Relaxed crystal structures

CaTe (P63/mmc), relaxed in r2SCAN:
{"group": "P6_3/mmc", "cell": {"a": 5.395, "c": 6.325}, "sites": [["Ca", "2c", "1/3", "2/3", 0.25], ["Te", "2d", "1/3", "2/3", 0.75]]}
